Relaxed crystal structures

Hg3Te2S (Imm2), relaxed in r2SCAN+rVV10:
{"group": "Imm2", "cell": {"a": 4.471, "b": 13.457, "c": 6.271}, "sites": [["Hg", "2a", 0, 0, 0], ["Hg", "4d", 0, 0.3488, 0.0388], ["Te", "4d", 0, 0.1666, 0.2705], ["S", "2b", 0, 0.5, 0.2823]]}

BiTeS (P21/c), relaxed in r2SCAN+rVV10:
{"group": "P2_1/c", "cell": {"a": 8.622, "b": 4.112, "c": 10.175, "beta": 94.2}, "sites": [["Bi", "4e", 0.2953, 0.3006, 0.2726], ["S", "4e", 0.6199, 0.3108, 0.3771], ["Te", "4e", 0.0212, 0.8193, 0.385]]}

LaTeS (P4/nmm), no spin, relaxed in r2SCAN+rVV10:
{"group": "P4/nmm", "origin": 2, "cell": {"a": 4.333, "c": 8.629}, "sites": [["La", "2c", 0.25, 0.25, 0.3023], ["Te", "2a", 0.75, 0.25, 0], ["S", "2c", 0.25, 0.25, 0.6334]]}

Cu2ZnGeTe2S2 (P1), no spin, relaxed in r2SCAN+rVV10:
{"group": "P1", "cell": {"a": 5.634, "b": 5.637, "c": 6.905, "alpha": 65.01, "beta": 66.02, "gamma": 90.02}, "sites": [["Cu", "1a", 0.05, 0, 0], ["Ge", "1a", 0.4726, 0.5006, -0.0002], ["Cu", "1a", 0.7557, 0.193, 0.5004], ["Zn", "1a", 0.2547, 0.7948, 0.4995], ["S", "1a", 0.128, 0.1325, 0.2424], ["S", "1a", 0.378, 0.8739, 0.7565], ["Te", "1a", 0.6344, 0.6158, 0.2584], ["Te", "1a", 0.8787, 0.3684, 0.7427]]}
